Relaxed structures from a DFT study of Sb on Si's site next to Se on Si's site in Si (Fd-3m)

They can include metastable forms, forms that only their symmetry keeps from distorting, and reference structures, such as a clean host or a free molecule. Many lattices were held, and may come from another functional. Learned potentials proposed many of the starting structures, and made any amorphous part.

A supercell with the defect (1 Sb, 1 Se and 214 Si atoms, charge +1), relaxed in r2SCAN:
216
Lattice="16.3327 0 0 0 0 16.3327 0 -16.3327 0" pbc="T T T"
Si 6.127 -15.654 0.681
Si 11.563 -15.651 0.687
Si 0.681 -15.65 0.682
Si 3.404 -12.929 0.68
Si 8.845 -12.929 0.682
Si 14.289 -12.925 0.688
Si 0.683 -10.21 0.68
Si 6.126 -10.209 0.679
Si 11.568 -10.207 0.682
Si 3.408 -7.49 0.673
Si 8.848 -7.488 0.679
Si 14.291 -7.488 0.683
Si 0.682 -4.768 0.677
Si 6.128 -4.77 0.673
Si 11.567 -4.766 0.681
Si 3.406 -2.044 0.677
Si 8.849 -2.045 0.679
Si 14.288 -2.042 0.683
Si 4.765 -14.289 2.037
Si 10.205 -14.288 2.045
Si 15.652 -14.29 2.042
Si 2.045 -11.574 2.043
Si 7.486 -11.569 2.041
Si 12.927 -11.566 2.045
Si 15.651 -8.861 2.027
Si 4.767 -8.85 2.038
Si 10.209 -8.847 2.041
Si 2.047 -6.132 2.03
Si 7.489 -6.127 2.038
Si 12.928 -6.124 2.038
Si 4.771 -3.408 2.029
Si 10.213 -3.404 2.042
Si 15.652 -3.407 2.035
Si 2.046 -0.68 2.035
Si 7.501 -0.68 2.027
Si 12.929 -0.68 2.042
Si 3.409 -15.655 3.395
Si 8.846 -15.654 3.4
Si 14.286 -15.648 3.401
Si 0.681 -12.937 3.407
Si 6.127 -12.935 3.4
Si 11.566 -12.928 3.404
Si 3.408 -10.216 3.399
Si 8.848 -10.209 3.401
Si 14.292 -10.207 3.401
Si 0.692 -7.52 3.369
Si 6.128 -7.49 3.399
Si 11.573 -7.489 3.401
Si 3.412 -4.774 3.386
Si 8.855 -4.77 3.399
Si 14.294 -4.769 3.396
Si 6.158 -2.055 3.369
Si 0.688 -2.049 3.388
Si 11.575 -2.042 3.406
Si 15.647 -6.183 4.704
Si 2.052 -3.411 4.738
Si 4.823 -0.674 4.704
Si 15.657 -0.686 4.743
Si 2.049 -14.301 4.77
Si 7.491 -14.289 4.763
Si 12.928 -14.288 4.764
Si 4.768 -11.576 4.76
Si 10.208 -11.568 4.764
Si 15.653 -11.566 4.758
Si 2.047 -8.858 4.756
Si 12.929 -8.85 4.764
Si 7.489 -8.85 4.761
Si 4.768 -6.129 4.759
Si 10.216 -6.128 4.76
Si 7.498 -3.408 4.756
Si 12.939 -3.409 4.77
Si 10.206 -0.681 4.758
Si 0.694 -4.848 6.039
Si 3.489 -2.052 6.038
Si 6.133 -15.655 6.119
Si 0.642 -15.648 6.128
Si 11.555 -15.646 6.116
Si 3.401 -12.932 6.127
Si 8.847 -12.929 6.123
Si 14.285 -12.916 6.115
Si 0.682 -10.212 6.121
Si 6.128 -10.216 6.119
Si 11.568 -10.209 6.123
Si 3.412 -7.502 6.115
Si 8.854 -7.49 6.119
Si 14.294 -7.493 6.12
Si 6.141 -4.774 6.116
Si 11.57 -4.763 6.127
Si 8.85 -2.044 6.121
Si 14.286 -2.004 6.129
Si 15.581 -3.545 7.347
Si 2.18 -0.61 7.347
Si 4.757 -14.301 7.478
Si 10.204 -14.286 7.487
Si 15.634 -14.265 7.489
Si 2.041 -11.569 7.486
Si 7.485 -11.574 7.482
Si 12.925 -11.564 7.487
Si 4.771 -8.858 7.48
Si 15.652 -8.853 7.481
Si 10.213 -8.846 7.483
Si 2.051 -6.148 7.476
Si 7.498 -6.132 7.48
Si 12.939 -6.12 7.479
Si 4.789 -3.411 7.475
Si 10.209 -3.402 7.486
Si 7.493 -0.68 7.481
Si 12.905 -0.661 7.49
Se 1.299 -2.665 8.228
Si 8.845 -15.65 8.846
Si 14.188 -15.548 8.82
Si 6.121 -12.937 8.847
Si 11.544 -12.906 8.848
Si 3.407 -10.211 8.845
Si 8.848 -10.21 8.844
Si 14.288 -10.207 8.847
Si 0.688 -7.5 8.839
Si 6.158 -7.52 8.835
Si 11.574 -7.484 8.847
Si 3.488 -4.848 8.833
Si 8.85 -4.768 8.845
Si 6.139 -2.049 8.839
Si 3.399 -15.648 8.885
Si 0.676 -12.922 8.851
Si 14.285 -4.764 8.886
Si 11.561 -2.037 8.852
Sb 15.741 -0.758 10.119
Si 2.039 -14.265 10.226
Si 7.485 -14.29 10.208
Si 12.881 -14.242 10.231
Si 4.77 -11.566 10.206
Si 10.196 -11.557 10.211
Si 15.648 -11.562 10.212
Si 2.046 -8.853 10.208
Si 7.5 -8.861 10.209
Si 12.929 -8.847 10.208
Si 4.823 -6.182 10.213
Si 10.205 -6.13 10.207
Si 15.656 -6.147 10.204
Si 7.492 -3.407 10.208
Si 12.905 -3.399 10.226
Si 4.784 -0.685 10.203
Si 10.201 -0.676 10.212
Si 2.18 -3.545 10.279
Si 6.126 -15.647 11.574
Si 11.55 -15.644 11.578
Si 3.412 -12.916 11.575
Si 8.84 -12.925 11.571
Si 14.281 -12.91 11.579
Si 0.681 -10.207 11.572
Si 6.126 -10.207 11.568
Si 11.562 -10.201 11.572
Si 3.408 -7.493 11.565
Si 8.845 -7.488 11.569
Si 14.285 -7.49 11.575
Si 0.642 -4.764 11.575
Si 6.131 -4.769 11.566
Si 11.554 -4.774 11.575
Si 3.398 -2.004 11.574
Si 8.845 -2.042 11.572
Si 0.707 -15.547 11.673
Si 14.192 -2.069 11.668
Si 4.763 -14.288 12.932
Si 10.196 -14.283 12.938
Si 2.04 -11.564 12.935
Si 7.482 -11.566 12.933
Si 12.922 -11.556 12.938
Si 4.763 -8.85 12.931
Si 10.204 -8.842 12.933
Si 15.652 -8.847 12.931
Si 2.048 -6.119 12.921
Si 7.489 -6.124 12.932
Si 12.927 -6.124 12.933
Si 4.757 -3.408 12.921
Si 10.204 -3.4 12.935
Si 7.485 -0.68 12.931
Si 15.629 -14.241 12.979
Si 15.634 -3.399 12.955
Si 2.037 -0.661 12.955
Si 12.884 -0.658 12.976
Si 8.84 -15.651 14.297
Si 3.411 -15.646 14.305
Si 14.282 -15.644 14.31
Si 0.679 -12.905 14.316
Si 6.124 -12.928 14.294
Si 11.564 -12.926 14.296
Si 3.404 -10.209 14.292
Si 8.845 -10.207 14.292
Si 14.288 -10.201 14.298
Si 0.68 -7.483 14.286
Si 6.127 -7.489 14.287
Si 11.566 -7.485 14.294
Si 3.4 -4.762 14.29
Si 8.847 -4.766 14.293
Si 14.284 -4.774 14.305
Si 0.675 -2.037 14.299
Si 6.121 -2.042 14.285
Si 11.545 -2.041 14.315
Si 2.045 -8.846 15.647
Si 4.767 -6.128 15.644
Si 7.485 -3.404 15.647
Si 2.04 -14.286 15.656
Si 7.482 -14.288 15.655
Si 12.922 -14.283 15.664
Si 4.764 -11.568 15.652
Si 10.205 -11.566 15.655
Si 15.649 -11.556 15.665
Si 7.486 -8.847 15.651
Si 12.927 -8.842 15.656
Si 10.207 -6.124 15.653
Si 15.653 -6.13 15.655
Si 2.041 -3.402 15.651
Si 12.925 -3.4 15.656
Si 4.77 -0.681 15.654
Si 10.197 -0.677 15.663
Si 15.648 -0.676 15.66
